Relaxed point defects in Si18C20N4Al5P (Pm)

Each is one defect in a periodic cell, named by the atoms that it adds and removes. Nearby atoms may have rearranged, and its site needn't be the most stable one. Unless it was free, the lattice is the bulk crystal's, which may come from another functional.

One N vacancy (Al20C80N15P4Si72, charge -1), loosely relaxed in r2SCAN:
191
Lattice="10.6704 -6.1731 -0.0008 10.6704 6.1731 -0.0008 -0.0091 0 15.1187" pbc="T T T"
C 21.247 0.001 1.771
C 10.667 -3.092 1.877
C 15.992 -3.088 1.872
C 13.326 -1.555 1.898
C 2.652 -1.527 1.883
C 8.001 -1.543 1.883
C 18.651 -1.548 1.868
C 5.333 0 1.881
C 10.672 0.001 1.89
C 15.997 0 1.884
C 2.653 1.529 1.881
C 8.002 1.544 1.883
C 18.651 1.548 1.867
C 13.326 1.555 1.899
C 10.667 3.093 1.878
C 15.992 3.09 1.872
Si 9.762 -4.636 2.458
Si 7.097 -3.085 2.48
Si 12.446 -3.122 2.511
Si 4.428 -1.54 2.487
Si 9.783 -1.55 2.49
Si 15.108 -1.548 2.491
Si 1.647 0.002 2.486
Si 7.114 0.001 2.495
Si 12.455 0 2.503
Si 17.781 0 2.483
Si 4.428 1.54 2.487
Si 15.109 1.548 2.491
Si 9.784 1.55 2.491
Si 7.096 3.085 2.48
Si 12.446 3.122 2.511
Si 9.762 4.637 2.458
N 9.793 -4.639 4.235
N 4.48 -1.562 4.25
N 4.478 1.56 4.249
N 9.794 4.64 4.235
N 12.46 -3.178 4.284
N 7.106 -3.094 4.253
N 9.795 -1.555 4.266
N 15.117 -1.545 4.265
N 7.135 0 4.27
N 12.477 -0.001 4.277
N 17.804 0 4.259
N 15.117 1.544 4.265
N 9.795 1.555 4.267
N 7.106 3.093 4.253
N 12.461 3.177 4.285
Al 0.126 0 4.849
Al 8.018 -4.625 4.963
Al 10.678 -3.114 4.967
Al 15.994 -3.082 4.974
Al 8.005 -1.56 4.969
Al 13.339 -1.596 4.977
Al 5.325 -0.001 4.968
Al 10.692 0 4.97
Al 16.018 -0.001 4.966
Al 8.006 1.56 4.97
Al 13.339 1.595 4.978
Al 10.679 3.114 4.968
Al 15.994 3.081 4.975
Al 8.018 4.625 4.963
Al 2.739 -1.386 5.067
Al 2.736 1.383 5.067
C 0.156 0 6.827
C 8.004 -4.515 6.923
C 7.993 -1.661 6.929
C 13.332 -1.649 6.937
C 5.455 0 6.896
C 10.78 0.001 6.895
C 16.125 0.001 6.891
C 13.332 1.649 6.937
C 7.993 1.663 6.93
C 8.003 4.516 6.923
C 13.343 -4.472 6.999
C 10.581 -3.087 6.96
C 15.919 -3.079 6.97
C 10.581 3.088 6.961
C 15.917 3.079 6.971
C 13.343 4.475 7
Si 11.576 -4.623 7.535
P 8.862 -3.086 7.515
P 14.199 -3.065 7.545
Si 6.222 -1.544 7.54
Si 11.561 -1.541 7.537
Si 16.902 -1.541 7.536
Al 3.576 0.002 7.529
Al 8.915 0.001 7.543
Al 14.259 0 7.545
Al 19.619 0.001 7.51
Si 6.221 1.544 7.54
Si 11.561 1.543 7.538
Si 16.902 1.542 7.536
P 8.862 3.088 7.516
P 14.197 3.067 7.545
Si 11.577 4.624 7.536
C 11.552 -4.633 9.441
C 8.881 -3.085 9.376
C 14.226 -3.071 9.401
C 6.217 -1.542 9.447
C 11.553 -1.541 9.444
C 16.892 -1.54 9.442
C 6.219 1.543 9.447
C 11.554 1.542 9.445
C 16.892 1.542 9.441
C 8.881 3.086 9.377
C 14.227 3.073 9.402
C 11.552 4.635 9.442
C 3.556 0.001 9.528
C 8.883 0.001 9.527
C 14.224 0.001 9.531
C 19.565 0.002 9.504
Si 9.776 -4.642 10.049
Si 12.433 -3.084 10.049
Si 7.095 3.088 10.05
Si 12.434 3.087 10.048
Si 9.776 4.646 10.049
Si 7.095 -3.085 10.05
Si 4.439 -1.528 10.062
Si 9.775 -1.527 10.056
Si 15.114 -1.523 10.069
Si 1.786 0.002 10.065
Si 7.114 0 10.07
Si 12.454 0.001 10.07
Si 17.791 0.002 10.053
Si 4.439 1.531 10.062
Si 9.775 1.528 10.057
Si 15.115 1.525 10.07
C 9.769 -4.615 11.959
C 7.113 -3.085 11.961
C 12.447 -3.084 11.958
C 4.437 -1.556 11.975
C 9.772 -1.555 11.969
C 15.107 -1.552 11.977
C 1.757 0.001 11.975
C 7.093 0.002 11.982
C 12.427 0.002 11.982
C 17.757 0.002 11.959
C 4.438 1.559 11.974
C 9.772 1.558 11.969
C 15.107 1.555 11.979
C 7.114 3.088 11.96
C 12.446 3.088 11.957
C 9.769 4.618 11.958
Si 19.538 0.001 12.542
Si 11.547 -4.625 12.569
Si 8.885 -3.087 12.581
Si 14.217 -3.085 12.586
Si 6.213 -1.545 12.579
Si 11.549 -1.545 12.578
Si 16.883 -1.543 12.573
Si 3.543 0.002 12.568
Si 8.88 0.001 12.566
Si 14.212 0.001 12.576
Si 6.213 1.548 12.579
Si 11.549 1.549 12.579
Si 16.883 1.545 12.573
Si 8.885 3.09 12.582
Si 14.217 3.088 12.587
Si 11.547 4.628 12.57
C 19.523 0.001 14.434
C 11.541 -4.626 14.466
C 8.877 -3.086 14.482
C 14.205 -3.088 14.485
C 6.213 -1.545 14.483
C 11.545 -1.544 14.484
C 16.874 -1.544 14.475
C 3.543 0.001 14.477
C 8.882 0.001 14.479
C 14.208 0.001 14.49
C 6.212 1.547 14.483
C 11.545 1.547 14.484
C 16.874 1.547 14.476
C 8.877 3.088 14.483
C 14.205 3.09 14.487
C 11.542 4.629 14.467
Si 21.3 0.001 15.041
Si 10.658 -3.089 15.091
Si 15.985 -3.087 15.09
Si 2.645 -1.53 15.102
Si 7.991 -1.543 15.093
Si 13.32 -1.548 15.103
Si 18.652 -1.539 15.077
Si 5.32 0.001 15.092
Si 10.661 0.001 15.096
Si 15.988 0.001 15.09
Si 2.644 1.533 15.101
Si 7.99 1.545 15.093
Si 13.32 1.55 15.104
Si 18.652 1.541 15.077
Si 10.658 3.092 15.092
Si 15.985 3.089 15.091

One C vacancy (Al20C79N16P4Si72, charge +2), loosely relaxed in r2SCAN:
191
Lattice="10.6704 -6.1731 -0.0008 10.6704 6.1731 -0.0008 -0.0091 0 15.1187" pbc="T T T"
C 8.003 -4.629 1.88
C 5.332 -3.085 1.879
C 10.667 -3.087 1.879
C 16.002 -3.086 1.878
C 2.668 -1.543 1.881
C 8.002 -1.543 1.88
C 13.339 -1.544 1.88
C 0.003 0.001 1.885
C 5.338 0.001 1.885
C 10.674 0.001 1.884
C 16.009 0.001 1.883
C 2.668 1.545 1.881
C 8.002 1.545 1.88
C 13.339 1.546 1.88
C 10.667 3.088 1.879
C 8.003 4.631 1.88
Si 9.78 -4.629 2.486
Si 7.108 -3.087 2.481
Si 12.443 -3.086 2.482
Si 4.446 -1.543 2.486
Si 9.781 -1.542 2.485
Si 15.117 -1.541 2.486
Si 1.784 0.001 2.487
Si 7.121 0.001 2.489
Si 12.456 0.001 2.488
Si 17.791 0.001 2.488
Si 4.446 1.545 2.486
Si 9.781 1.543 2.486
Si 15.117 1.543 2.486
Si 7.109 3.089 2.481
Si 12.443 3.087 2.482
Si 9.78 4.63 2.486
N 9.78 -4.629 4.262
N 7.096 -3.086 4.253
N 12.433 -3.089 4.26
N 4.444 -1.543 4.266
N 9.78 -1.543 4.262
N 15.116 -1.543 4.261
N 1.798 0 4.267
N 7.128 0.001 4.271
N 12.469 0.001 4.265
N 17.803 0.001 4.264
N 4.444 1.544 4.266
N 9.78 1.544 4.262
N 15.116 1.544 4.261
N 7.096 3.087 4.253
N 12.433 3.09 4.26
N 9.78 4.63 4.262
Al 8 -4.616 4.964
Al 13.335 -4.617 4.961
Al 10.653 -3.086 4.962
Al 15.993 -3.082 4.96
Al 8.003 -1.559 4.962
Al 13.338 -1.555 4.963
Al 0.009 0 4.958
Al 5.348 0 4.956
Al 10.686 0.001 4.961
Al 16.021 0.001 4.96
Al 8.003 1.56 4.963
Al 13.338 1.556 4.964
Al 10.653 3.087 4.963
Al 15.993 3.083 4.96
Al 8 4.617 4.964
Al 13.335 4.618 4.961
C 7.99 -4.512 6.927
C 7.989 -1.657 6.926
C 13.326 -1.664 6.928
C 0.109 0.001 6.89
C 5.444 0.001 6.911
C 10.784 0.001 6.889
C 16.115 0.001 6.889
C 7.99 1.659 6.927
C 13.326 1.666 6.928
C 7.989 4.513 6.927
C 13.328 -4.519 6.956
C 10.575 -3.086 6.96
C 15.911 -3.086 6.96
C 10.576 3.088 6.961
C 15.911 3.087 6.96
C 13.328 4.521 6.957
Al 3.584 0.001 7.448
Si 11.541 -4.628 7.526
P 8.852 -3.087 7.511
P 14.197 -3.077 7.512
Si 6.227 -1.555 7.525
Si 11.555 -1.542 7.534
Si 16.893 -1.538 7.532
Al 8.92 0.001 7.539
Al 14.253 0.001 7.538
Al 19.58 0.001 7.537
Si 11.554 1.544 7.535
Si 16.892 1.54 7.532
Si 6.227 1.557 7.526
P 8.852 3.089 7.512
P 14.198 3.079 7.512
Si 11.541 4.631 7.527
C 11.559 -4.621 9.435
C 8.88 -3.08 9.376
C 14.206 -3.091 9.373
C 6.218 -1.527 9.433
C 11.551 -1.539 9.441
C 16.884 -1.541 9.441
C 6.218 1.53 9.433
C 11.551 1.542 9.441
C 16.884 1.543 9.441
C 8.88 3.082 9.375
C 14.206 3.093 9.373
C 11.557 4.624 9.436
C 8.886 0.001 9.522
C 14.215 0.002 9.524
C 19.551 0.001 9.523
Si 9.751 -4.647 10.072
Si 7.096 -3.104 10.063
Si 12.422 -3.069 10.06
Si 4.491 -1.621 10.089
Si 9.774 -1.524 10.062
Si 15.117 -1.511 10.07
Si 1.651 0.001 10.111
Si 7.132 0.002 10.078
Si 12.447 0.002 10.074
Si 17.782 0.001 10.074
Si 9.774 1.527 10.062
Si 15.117 1.515 10.07
Si 4.491 1.623 10.089
Si 7.097 3.106 10.062
Si 12.422 3.073 10.06
Si 9.751 4.648 10.071
C 9.772 -4.615 11.972
C 7.112 -3.084 11.962
C 12.447 -3.082 11.958
C 9.773 -1.554 11.969
C 15.109 -1.555 11.971
C 4.429 -1.543 11.955
C 1.767 0.002 11.972
C 7.096 0.002 11.977
C 12.428 0.002 11.98
C 17.763 0.001 11.981
C 4.429 1.546 11.955
C 9.773 1.558 11.969
C 15.109 1.558 11.971
C 7.112 3.088 11.962
C 12.446 3.085 11.959
C 9.772 4.618 11.971
Si 11.544 -4.608 12.585
Si 8.887 -3.081 12.59
Si 14.209 -3.073 12.588
Si 6.229 -1.54 12.583
Si 11.546 -1.539 12.583
Si 16.885 -1.543 12.586
Si 3.544 0.001 12.582
Si 8.887 0.001 12.571
Si 14.211 0.002 12.574
Si 19.549 0.001 12.576
Si 6.229 1.543 12.583
Si 11.546 1.542 12.583
Si 16.886 1.545 12.587
Si 8.887 3.083 12.59
Si 14.209 3.076 12.588
Si 11.543 4.611 12.585
C 11.552 -4.628 14.48
C 8.88 -3.085 14.485
C 14.217 -3.088 14.481
C 6.212 -1.544 14.479
C 11.55 -1.544 14.482
C 16.886 -1.544 14.484
C 3.549 0.001 14.473
C 8.885 0.001 14.477
C 14.22 0.001 14.479
C 19.555 0.001 14.479
C 6.212 1.546 14.479
C 11.55 1.547 14.482
C 16.886 1.547 14.484
C 8.88 3.088 14.485
C 14.217 3.091 14.48
C 11.552 4.631 14.48
Si 10.66 -6.172 15.093
Si 7.994 -4.629 15.094
Si 13.328 -4.627 15.093
Si 5.325 -3.087 15.094
Si 10.658 -3.083 15.095
Si 15.995 -3.084 15.093
Si 2.657 -1.543 15.094
Si 7.996 -1.54 15.092
Si 13.327 -1.54 15.092
Si 18.664 -1.542 15.093
Si 5.328 0.001 15.094
Si 10.663 0.001 15.094
Si 15.998 0.001 15.093
Si 7.996 1.543 15.092
Si 13.327 1.543 15.092
Si 10.658 3.085 15.094

One C vacancy (Al20C79N16P4Si72, charge -2), loosely relaxed in r2SCAN:
191
Lattice="10.6704 -6.1731 -0.0008 10.6704 6.1731 -0.0008 -0.0091 0 15.1187" pbc="T T T"
Si 8.058 -4.622 0.004
Si 10.821 -3.087 0.018
Si 8.059 -1.553 0.005
C 8.075 -4.621 1.907
C 13.261 -4.635 1.857
C 5.371 -3.088 1.89
C 15.969 -3.087 1.872
C 8.081 -1.557 1.907
C 13.26 -1.541 1.858
C 5.342 0.002 1.887
C 16.01 -0.005 1.886
C 10.676 0.077 1.88
C 7.994 1.553 1.884
C 13.356 1.557 1.878
C 10.67 3.087 1.879
C 7.994 4.618 1.884
C 13.357 4.613 1.878
C 10.677 6.097 1.88
Si 11.821 -3.079 2.309
Si 7.165 -3.088 2.497
Si 15.033 -1.561 2.468
Si 4.46 -1.547 2.485
Si 1.78 -0.009 2.47
Si 7.142 -0.008 2.496
Si 12.45 0.008 2.47
Si 17.81 0.005 2.494
Si 15.13 1.544 2.484
Si 4.364 1.559 2.47
Si 9.778 1.561 2.485
Si 7.074 3.086 2.48
Si 12.449 3.086 2.476
Si 9.777 4.612 2.485
Si 9.936 -4.637 2.563
Si 9.945 -1.537 2.567
N 12.323 -3.088 4.201
N 15.075 -1.55 4.25
N 7.099 -3.088 4.273
N 4.443 -1.546 4.264
N 1.778 -0.019 4.257
N 7.11 0.011 4.272
N 12.449 0.017 4.257
N 17.779 -0.013 4.27
N 4.405 1.547 4.251
N 15.113 1.544 4.263
N 9.766 1.56 4.266
N 7.069 3.085 4.254
N 12.429 3.086 4.253
N 9.766 4.611 4.265
N 9.736 -4.694 4.358
N 9.736 -1.482 4.359
Al 13.262 -4.577 4.897
Al 15.952 -3.087 4.95
Al 13.262 -1.598 4.898
Al 10.603 -3.088 4.956
Al 7.98 -1.54 4.992
Al 5.323 0.016 4.954
Al 10.674 0.021 4.984
Al 15.993 -0.019 4.953
Al 18.651 1.537 4.991
Al 7.988 1.562 4.965
Al 13.329 1.551 4.961
Al 10.653 3.086 4.967
Al 15.991 3.085 4.967
Al 7.988 4.609 4.964
Al 13.329 4.62 4.961
Al 10.673 6.15 4.983
C 13.311 -4.512 6.896
C 15.903 -3.087 6.95
C 13.311 -1.662 6.896
C 0.11 -0.013 6.909
C 5.44 0.001 6.887
C 10.78 0.011 6.909
C 16.111 -0.002 6.886
C 7.986 1.661 6.929
C 13.324 1.66 6.927
C 7.986 4.512 6.928
C 13.323 4.511 6.926
C 7.976 -4.516 6.951
C 10.557 -3.087 6.97
C 7.976 -1.66 6.951
C 10.574 3.086 6.964
C 15.907 3.085 6.965
Si 11.547 -4.628 7.528
P 8.845 -3.088 7.529
P 14.174 -3.087 7.492
Si 6.213 -1.542 7.544
Si 11.548 -1.547 7.528
Si 16.884 -1.546 7.531
Al 3.57 0.009 7.527
Al 8.913 0 7.547
Al 14.241 -0.01 7.527
Al 19.584 -0.001 7.546
Si 6.214 1.545 7.532
Si 11.556 1.547 7.542
Si 16.883 1.541 7.544
P 8.853 3.087 7.518
P 14.187 3.086 7.516
Si 11.557 4.626 7.542
C 11.555 -4.634 9.438
C 8.88 -3.087 9.388
C 14.212 -3.087 9.363
C 11.554 -1.54 9.439
C 16.888 -1.543 9.441
C 6.218 1.542 9.441
C 11.556 1.546 9.445
C 8.882 3.086 9.381
C 14.219 3.086 9.379
C 11.556 4.626 9.445
C 6.219 -1.542 9.452
C 3.555 0 9.515
C 8.887 0.002 9.53
C 14.225 0 9.514
C 19.557 -0.002 9.529
C 16.889 1.541 9.451
Si 12.431 -3.087 10.044
Si 9.777 -4.645 10.061
Si 7.102 -3.087 10.065
Si 4.444 -1.527 10.06
Si 9.777 -1.529 10.062
Si 15.108 -1.531 10.051
Si 1.787 -0.003 10.062
Si 7.119 0.001 10.074
Si 12.458 0.003 10.061
Si 17.789 -0.002 10.073
Si 4.438 1.531 10.052
Si 9.779 1.528 10.062
Si 15.114 1.527 10.06
Si 7.096 3.086 10.051
Si 12.437 3.086 10.054
Si 9.779 4.644 10.061
C 12.458 -3.086 11.947
C 9.787 -4.621 11.967
C 7.14 -3.087 11.979
C 4.459 -1.558 11.97
C 9.787 -1.553 11.968
C 15.117 -1.557 11.963
C 1.778 -0.012 11.96
C 7.106 0.003 11.984
C 12.448 0.012 11.959
C 17.775 -0.002 11.983
C 4.446 1.558 11.964
C 9.787 1.558 11.972
C 15.129 1.558 11.97
C 7.124 3.087 11.96
C 12.468 3.087 11.959
C 9.786 4.615 11.971
Si 11.568 -4.64 12.565
Si 8.926 -3.087 12.616
Si 14.222 -3.086 12.587
Si 6.238 -1.547 12.593
Si 11.569 -1.533 12.565
Si 16.892 -1.547 12.581
Si 3.56 -0.003 12.567
Si 8.895 -0.001 12.576
Si 14.23 0.003 12.567
Si 19.565 0 12.575
Si 6.222 1.547 12.582
Si 11.568 1.547 12.578
Si 16.908 1.547 12.593
Si 8.898 3.087 12.589
Si 14.241 3.086 12.588
Si 11.568 4.626 12.578
C 11.583 -4.67 14.425
C 11.582 -1.504 14.425
C 8.952 -3.087 14.525
C 14.214 -3.087 14.48
C 6.256 -1.548 14.498
C 16.893 -1.548 14.483
C 3.574 -0.009 14.469
C 8.902 0.005 14.483
C 14.244 0.008 14.469
C 19.572 -0.006 14.481
C 6.223 1.547 14.483
C 16.925 1.547 14.498
C 11.571 1.553 14.477
C 8.893 3.086 14.487
C 14.246 3.086 14.484
C 11.572 4.62 14.477
Si 5.358 -3.087 15.105
Si 15.984 -3.087 15.092
Si 2.681 -1.545 15.093
Si 13.326 -1.53 15.102
Si 0.013 -0.005 15.098
Si 5.344 -0.005 15.097
Si 10.684 0.005 15.097
Si 16.013 0.004 15.097
Si 2.656 1.529 15.103
Si 8.002 1.542 15.097
Si 13.35 1.545 15.092
Si 10.676 3.087 15.097
Si 8.002 4.63 15.096

One C vacancy (Al20C79N16P4Si72, charge +1, atomic moments summing to 0.5 μB), loosely relaxed in r2SCAN:
191
Lattice="10.6704 -6.1731 -0.0008 10.6704 6.1731 -0.0008 -0.0091 0 15.1187" pbc="T T T"
C 8.004 -4.629 1.88
C 5.331 -3.085 1.88
C 10.668 -3.088 1.878
C 16.002 -3.086 1.878
C 2.67 -1.541 1.881
C 8.001 -1.543 1.881
C 13.339 -1.545 1.88
C 0.006 0.001 1.885
C 5.339 0.002 1.886
C 10.672 0 1.883
C 16.009 0.002 1.884
C 2.67 1.545 1.881
C 8.001 1.545 1.88
C 13.339 1.547 1.882
C 10.669 3.089 1.879
C 8.004 4.631 1.88
Si 9.781 -4.63 2.487
Si 7.108 -3.087 2.482
Si 12.444 -3.088 2.484
Si 4.447 -1.541 2.491
Si 9.78 -1.544 2.485
Si 15.117 -1.542 2.486
Si 1.788 0.002 2.492
Si 7.119 0.001 2.493
Si 12.455 0.001 2.485
Si 17.791 0.001 2.488
Si 4.447 1.544 2.49
Si 9.781 1.544 2.484
Si 15.117 1.544 2.487
Si 7.108 3.089 2.48
Si 12.445 3.091 2.485
Si 9.781 4.631 2.486
N 9.78 -4.63 4.262
N 7.095 -3.087 4.254
N 12.434 -3.092 4.26
N 4.444 -1.541 4.271
N 9.778 -1.545 4.262
N 15.115 -1.542 4.26
N 1.801 0.002 4.272
N 7.125 0.001 4.275
N 12.466 0.002 4.261
N 17.802 0 4.263
N 4.444 1.545 4.269
N 9.78 1.545 4.259
N 15.115 1.544 4.261
N 7.096 3.089 4.253
N 12.435 3.097 4.262
N 9.78 4.631 4.261
Al 8 -4.617 4.967
Al 13.34 -4.618 4.981
Al 10.654 -3.087 4.967
Al 15.992 -3.081 4.966
Al 7.999 -1.559 4.968
Al 13.335 -1.554 4.962
Al 0.013 0 4.963
Al 5.342 0.002 4.976
Al 10.683 0 4.961
Al 16.02 0.001 4.963
Al 8.001 1.561 4.966
Al 13.335 1.557 4.963
Al 10.654 3.088 4.964
Al 15.991 3.084 4.967
Al 8 4.618 4.967
Al 13.34 4.624 4.986
C 7.989 -4.514 6.928
C 7.982 -1.66 6.931
C 13.318 -1.655 6.919
C 0.114 0 6.892
C 5.437 0.005 6.927
C 10.774 -0.001 6.887
C 16.113 0.002 6.889
C 7.988 1.662 6.925
C 13.318 1.663 6.92
C 7.99 4.516 6.927
C 13.334 -4.514 6.966
C 10.574 -3.089 6.963
C 15.909 -3.079 6.962
C 10.575 3.087 6.958
C 15.906 3.084 6.963
C 13.337 4.529 6.976
Si 11.551 -4.629 7.535
P 8.85 -3.088 7.516
P 14.193 -3.061 7.522
Si 6.216 -1.552 7.54
Si 11.55 -1.541 7.534
Si 16.893 -1.535 7.536
Al 8.91 0.001 7.542
Al 14.248 0.004 7.54
Al 19.585 0.001 7.54
Si 11.548 1.54 7.533
Si 16.89 1.541 7.536
Si 6.225 1.561 7.54
P 8.853 3.09 7.515
P 14.19 3.07 7.523
Si 11.548 4.627 7.535
Al 3.59 0.016 7.569
C 11.587 -4.64 9.438
C 8.88 -3.086 9.378
C 14.209 -3.022 9.371
C 6.186 -1.53 9.441
C 11.542 -1.541 9.439
C 16.89 -1.531 9.443
C 11.538 1.53 9.438
C 16.886 1.54 9.443
C 6.227 1.555 9.437
C 14.2 3.031 9.374
C 8.883 3.087 9.376
C 11.557 4.613 9.437
C 8.868 -0.002 9.524
C 14.213 0.004 9.523
C 19.561 0.001 9.523
Si 4.444 1.63 10.029
Si 9.775 -4.653 10.068
Si 7.083 -3.094 10.06
Si 12.433 -3.067 10.05
Si 4.397 -1.616 10.061
Si 9.766 -1.524 10.059
Si 15.115 -1.501 10.062
Si 1.756 -0.035 10.083
Si 7.102 0.006 10.072
Si 12.447 -0.003 10.069
Si 17.791 0.005 10.073
Si 9.763 1.523 10.058
Si 15.111 1.509 10.065
Si 7.097 3.107 10.058
Si 12.421 3.057 10.051
Si 9.766 4.647 10.067
C 4.43 1.552 11.942
C 9.781 -4.616 11.971
C 7.113 -3.086 11.962
C 12.451 -3.08 11.953
C 4.426 -1.551 11.958
C 9.772 -1.555 11.968
C 15.112 -1.551 11.969
C 1.782 -0.003 11.964
C 7.09 0.002 11.975
C 12.428 -0.001 11.978
C 17.769 0.003 11.981
C 9.771 1.556 11.968
C 15.111 1.555 11.971
C 7.116 3.092 11.961
C 12.448 3.078 11.955
C 9.778 4.618 11.971
Si 11.557 -4.615 12.571
Si 8.888 -3.083 12.585
Si 14.219 -3.078 12.577
Si 6.219 -1.543 12.572
Si 11.548 -1.542 12.578
Si 16.888 -1.542 12.582
Si 3.556 0.004 12.571
Si 8.879 0.001 12.566
Si 14.214 0.001 12.571
Si 19.555 0.001 12.571
Si 6.218 1.548 12.568
Si 11.546 1.54 12.579
Si 16.886 1.546 12.583
Si 8.888 3.085 12.587
Si 14.214 3.077 12.584
Si 11.554 4.613 12.574
C 11.557 -4.629 14.475
C 8.882 -3.086 14.484
C 14.218 -3.086 14.478
C 6.213 -1.544 14.477
C 11.551 -1.545 14.48
C 16.887 -1.543 14.484
C 3.554 0.002 14.474
C 8.884 0.001 14.475
C 14.22 0.002 14.48
C 19.559 0.001 14.479
C 6.212 1.548 14.475
C 11.55 1.545 14.481
C 16.886 1.548 14.484
C 8.882 3.088 14.486
C 14.217 3.088 14.482
C 11.556 4.631 14.476
Si 7.995 -4.63 15.092
Si 5.325 -3.085 15.093
Si 10.661 -3.086 15.09
Si 15.996 -3.085 15.09
Si 2.662 -1.541 15.091
Si 7.994 -1.541 15.089
Si 13.328 -1.542 15.09
Si 18.666 -1.541 15.091
Si -0.004 0.001 15.09
Si 5.33 0.002 15.091
Si 10.661 0 15.091
Si 15.998 0.001 15.092
Si 2.663 1.545 15.09
Si 7.994 1.543 15.088
Si 13.327 1.543 15.092
Si 10.662 3.086 15.091

One C vacancy (Al20C79N16P4Si72, charge -1, atomic moments summing to 0.5 μB), loosely relaxed in r2SCAN:
191
Lattice="10.6704 -6.1731 -0.0008 10.6704 6.1731 -0.0008 -0.0091 0 15.1187" pbc="T T T"
Si 8.05 -4.623 0.005
Si 10.886 -3.088 0.01
Si 8.054 -1.553 0.005
C 8.017 -4.626 1.907
C 13.289 -4.636 1.851
C 5.338 -3.087 1.889
C 15.98 -3.087 1.872
C 8.025 -1.557 1.906
C 13.294 -1.533 1.85
C 5.331 0.001 1.886
C 10.664 0.006 1.888
C 16 -0.004 1.885
C 7.994 1.546 1.885
C 13.339 1.55 1.877
C 10.663 3.086 1.88
C 7.994 4.625 1.885
C 13.338 4.625 1.878
C 10.661 6.166 1.889
Si 12.131 -3.075 2.246
Si 7.117 -3.089 2.501
Si 15.066 -1.556 2.474
Si 4.441 -1.544 2.489
Si 1.768 -0.001 2.477
Si 7.123 -0.002 2.5
Si 12.441 0.003 2.475
Si 17.789 -0.003 2.499
Si 9.774 1.54 2.487
Si 15.112 1.542 2.488
Si 4.395 1.556 2.475
Si 7.086 3.085 2.481
Si 12.44 3.087 2.479
Si 9.773 4.63 2.487
Si 9.813 -4.591 2.578
Si 9.828 -1.59 2.584
N 12.326 -3.087 4.145
N 7.084 -3.089 4.275
N 15.08 -1.552 4.25
N 4.434 -1.543 4.266
N 1.775 -0.012 4.257
N 7.107 0.009 4.273
N 12.446 0.01 4.255
N 17.776 -0.013 4.273
N 15.104 1.541 4.265
N 4.409 1.55 4.251
N 9.766 1.552 4.264
N 7.074 3.085 4.253
N 12.424 3.086 4.253
N 9.765 4.618 4.264
N 9.732 -4.68 4.353
N 9.733 -1.496 4.357
Al 13.272 -4.584 4.901
Al 13.272 -1.59 4.901
Al 10.608 -3.089 4.955
Al 15.962 -3.087 4.957
Al 7.966 -1.544 5.001
Al 5.321 0.013 4.962
Al 10.672 0.019 4.985
Al 15.991 -0.015 4.962
Al 18.636 1.541 5
Al 7.987 1.56 4.97
Al 13.323 1.552 4.966
Al 10.648 3.085 4.968
Al 15.977 3.085 4.974
Al 7.987 4.61 4.97
Al 13.323 4.62 4.966
Al 10.671 6.152 4.985
C 13.31 -4.508 6.89
C 13.309 -1.666 6.89
C 0.108 -0.01 6.906
C 5.44 0 6.891
C 10.778 0.009 6.905
C 16.111 -0.001 6.89
C 7.986 1.66 6.93
C 13.32 1.66 6.928
C 7.986 4.511 6.931
C 13.321 4.511 6.928
C 7.977 -4.515 6.953
C 10.563 -3.088 6.963
C 15.907 -3.087 6.951
C 7.977 -1.66 6.953
C 10.571 3.086 6.963
C 15.905 3.086 6.969
Si 11.547 -4.629 7.529
P 8.848 -3.087 7.53
P 14.18 -3.087 7.492
Si 6.213 -1.544 7.55
Si 11.547 -1.546 7.528
Si 16.887 -1.545 7.535
Al 3.57 0.008 7.528
Al 14.24 -0.008 7.527
Al 19.583 -0.002 7.549
Si 6.216 1.543 7.536
Si 11.553 1.547 7.543
Si 16.883 1.543 7.548
P 8.852 3.085 7.522
P 14.185 3.085 7.519
Si 11.554 4.625 7.543
Al 8.913 0 7.55
C 11.556 -4.633 9.438
C 8.886 -3.088 9.387
C 14.213 -3.087 9.359
C 11.556 -1.541 9.437
C 16.89 -1.541 9.442
C 6.22 1.54 9.443
C 11.557 1.546 9.445
C 8.883 3.086 9.383
C 14.218 3.086 9.38
C 11.557 4.627 9.445
C 6.22 -1.546 9.456
C 3.554 -0.001 9.514
C 8.888 0.001 9.532
C 14.224 0 9.513
C 19.559 -0.002 9.531
C 16.891 1.545 9.455
Si 12.434 -3.087 10.041
Si 15.11 -1.53 10.047
Si 4.44 1.529 10.048
Si 7.097 3.086 10.049
Si 9.779 -4.645 10.063
Si 7.11 -3.087 10.069
Si 4.444 -1.528 10.06
Si 9.779 -1.529 10.062
Si 1.787 -0.004 10.061
Si 7.12 -0.001 10.075
Si 12.457 0.003 10.06
Si 17.79 0.001 10.074
Si 9.78 1.528 10.062
Si 15.114 1.528 10.058
Si 12.435 3.087 10.056
Si 9.78 4.645 10.062
C 12.463 -3.086 11.945
C 9.792 -4.621 11.972
C 7.152 -3.087 11.99
C 4.461 -1.56 11.971
C 9.792 -1.553 11.971
C 15.12 -1.556 11.96
C 1.78 -0.013 11.961
C 7.107 0.001 11.984
C 12.45 0.014 11.959
C 17.777 -0.001 11.984
C 4.449 1.557 11.961
C 9.785 1.558 11.973
C 15.131 1.561 11.969
C 7.125 3.086 11.959
C 12.465 3.087 11.964
C 9.785 4.615 11.973
Si 11.574 -4.64 12.556
Si 8.94 -3.087 12.627
Si 14.229 -3.086 12.577
Si 6.24 -1.549 12.592
Si 11.573 -1.532 12.556
Si 16.895 -1.547 12.577
Si 3.563 -0.005 12.56
Si 8.896 -0.002 12.574
Si 14.234 0.006 12.558
Si 19.566 0.001 12.574
Si 6.225 1.546 12.578
Si 11.565 1.546 12.579
Si 16.91 1.548 12.59
Si 8.897 3.086 12.588
Si 14.239 3.087 12.585
Si 11.565 4.627 12.579
C 11.598 -4.675 14.423
C 11.598 -1.499 14.422
C 14.223 -3.086 14.476
C 6.255 -1.552 14.498
C 16.896 -1.546 14.481
C 3.582 -0.016 14.466
C 8.9 0.001 14.484
C 14.251 0.017 14.464
C 19.57 -0.001 14.484
C 6.226 1.546 14.481
C 11.565 1.549 14.484
C 16.923 1.551 14.496
C 8.89 3.086 14.488
C 14.239 3.087 14.485
C 11.565 4.624 14.484
C 8.98 -3.088 14.564
Si 5.349 -3.087 15.103
Si 2.675 -1.545 15.091
Si 13.347 -1.52 15.076
Si 0.008 0.003 15.094
Si 5.349 -0.007 15.094
Si 10.679 -0.004 15.093
Si 16.018 0.005 15.093
Si 2.677 1.521 15.077
Si 8.002 1.54 15.095
Si 13.345 1.546 15.09
Si 5.325 3.086 15.089
Si 10.67 3.086 15.096
Si 8.002 4.631 15.096
